Relaxed surfaces of ZrO (P-62m)

Miller indices refer to the conventional cell with roughly a = 5.3 Å, c = 3.2 Å. A slab's termination, or an adsorbate's site, needn't be the most stable one. Unless it was free, the lattice is the bulk crystal's, which may come from another functional.

A (10-11) slab (15 O and 15 Zr atoms), relaxed in r2SCAN:
30
Lattice="5.283 0 0 2.6415 5.5801 0 0 0 27.6028" pbc="T T F"
O 0.986 1.667 7.696
Zr 5.362 3.421 8.161
O 3.152 0.001 8.573
Zr 5.277 0.109 8.626
Zr 2.663 2.142 8.971
O 3.707 4.109 9.63
O 6.347 3.325 10.107
Zr 5.281 5.25 10.744
O 3.142 1.841 11.174
Zr 5.282 1.838 11.197
Zr 2.639 3.995 11.613
O 1.07 0.306 12.247
O 6.357 5.181 12.741
Zr 2.641 1.492 13.363
O 3.138 3.658 13.801
Zr 5.282 3.658 13.801
Zr 5.282 0.243 14.239
O 1.074 2.134 14.862
O 3.711 1.429 15.355
Zr 2.639 3.32 15.989
O 3.142 5.474 16.428
Zr 5.282 5.477 16.406
Zr 5.281 2.065 16.859
O 6.347 3.99 17.496
O 3.707 3.206 17.973
Zr 2.663 5.173 18.632
Zr 2.636 1.626 18.977
O 5.793 1.734 19.03
Zr 5.362 3.894 19.442
O 3.628 0.068 19.907

A (11-20) slab (15 O and 15 Zr atoms), relaxed in r2SCAN with the first 11 atoms held:
30
Lattice="3.1945 0 0 0 9.1504 0 0 0 26.638" pbc="T T F"
O 0 2.718 11.213
O 0 6.432 11.213
Zr 0 0 12.783
Zr 1.597 3.05 12.783
Zr 1.597 6.1 12.783
O 0 4.575 13.281
O 0 1.857 13.855
O 0 7.294 13.855
Zr 1.597 1.525 15.425
Zr 0 4.575 15.425
Zr 1.597 7.625 15.425
O 0 4.575 7.438
Zr 0 0 7.464
Zr 1.597 3.046 7.596
Zr 1.597 6.105 7.596
O 0 1.814 8.61
O 0 7.337 8.61
Zr 1.597 1.517 10.149
Zr 0 4.575 10.096
Zr 1.597 7.633 10.149
O 0 0 10.657
O 0 0 15.906
O 0 2.72 16.481
O 0 6.43 16.481
Zr 0 0 18.053
Zr 1.597 3.008 18.122
Zr 1.597 6.142 18.122
O 0 4.575 18.592
O 0 1.835 18.984
O 0 7.315 18.984

A (11-22) slab (24 O and 24 Zr atoms), relaxed in r2SCAN with the first 18 atoms held:
48
Lattice="6.1737 0 0 0 9.1504 0 0 0 26.2317" pbc="T T F"
Zr 1.653 0 11.343
Zr 4.74 1.525 11.343
Zr 4.74 7.625 11.343
O 1.227 4.575 11.6
O 0.736 1.857 11.898
O 0.736 7.294 11.898
Zr 2.479 3.05 12.71
Zr 5.566 4.575 12.71
Zr 2.479 6.1 12.71
O 5.141 0 12.967
O 4.649 2.718 13.264
O 4.649 6.432 13.264
Zr 3.306 0 14.077
Zr 0.219 1.525 14.077
Zr 0.219 7.625 14.077
O 2.88 4.575 14.334
O 2.389 1.857 14.631
O 2.389 7.294 14.631
O 1.974 0 7.715
Zr 3.156 1.449 8.619
Zr 3.156 7.701 8.619
Zr 0.1 0 8.673
O 5.799 4.575 9.094
O 5.258 1.826 9.175
O 5.258 7.324 9.175
Zr 0.794 3.031 9.943
Zr 0.794 6.119 9.943
Zr 4.003 4.575 10.041
O 3.434 0 10.224
O 3.034 2.73 10.541
O 3.034 6.421 10.541
Zr 4.115 3.039 15.433
Zr 1.017 4.575 15.405
Zr 4.115 6.111 15.433
O 0.614 0 15.713
O 0.122 2.737 15.997
O 0.122 6.413 15.997
Zr 4.936 0 16.813
Zr 1.902 1.57 16.84
Zr 1.902 7.581 16.84
O 4.407 4.575 17.016
O 4.033 1.876 17.375
O 4.033 7.274 17.375
Zr 5.75 3.053 18.107
Zr 2.529 4.575 18.07
Zr 5.75 6.098 18.107
O 1.558 2.834 18.543
O 1.558 6.316 18.543

A (21-30) slab (18 O and 18 Zr atoms), relaxed in r2SCAN with the first 15 atoms held:
36
Lattice="3.1945 0 0 0 13.9775 0 0 0 25.0499" pbc="T T F"
O 0 0.593 10.582
O 0 3.371 10.633
Zr 0 9.984 10.959
Zr 1.597 6.989 11.535
O 0 12.01 11.66
Zr 1.597 3.994 12.111
O 0 5.585 12.312
O 0 8.363 12.362
Zr 0 0.998 12.688
Zr 1.597 11.981 13.264
O 0 3.024 13.39
Zr 1.597 8.986 13.841
O 0 10.577 14.041
O 0 13.355 14.091
Zr 0 5.99 14.417
Zr 0 13.958 7.593
Zr 1.597 10.994 8.193
O 0 1.888 8.255
O 0 9.481 8.304
Zr 1.597 8.025 8.75
O 0 12.385 8.971
Zr 0 5.01 9.22
Zr 1.597 2.018 9.709
O 0 6.978 9.967
Zr 1.597 13.003 10.412
Zr 1.597 2.952 14.991
O 0 8.022 15.105
Zr 1.597 13.934 15.634
O 0 1.576 15.778
O 0 4.326 15.931
Zr 0 11.023 16.131
O 0 12.978 16.725
Zr 1.597 8.143 16.765
Zr 1.597 5.2 17.191
O 0 9.426 17.42
O 0 6.652 17.477
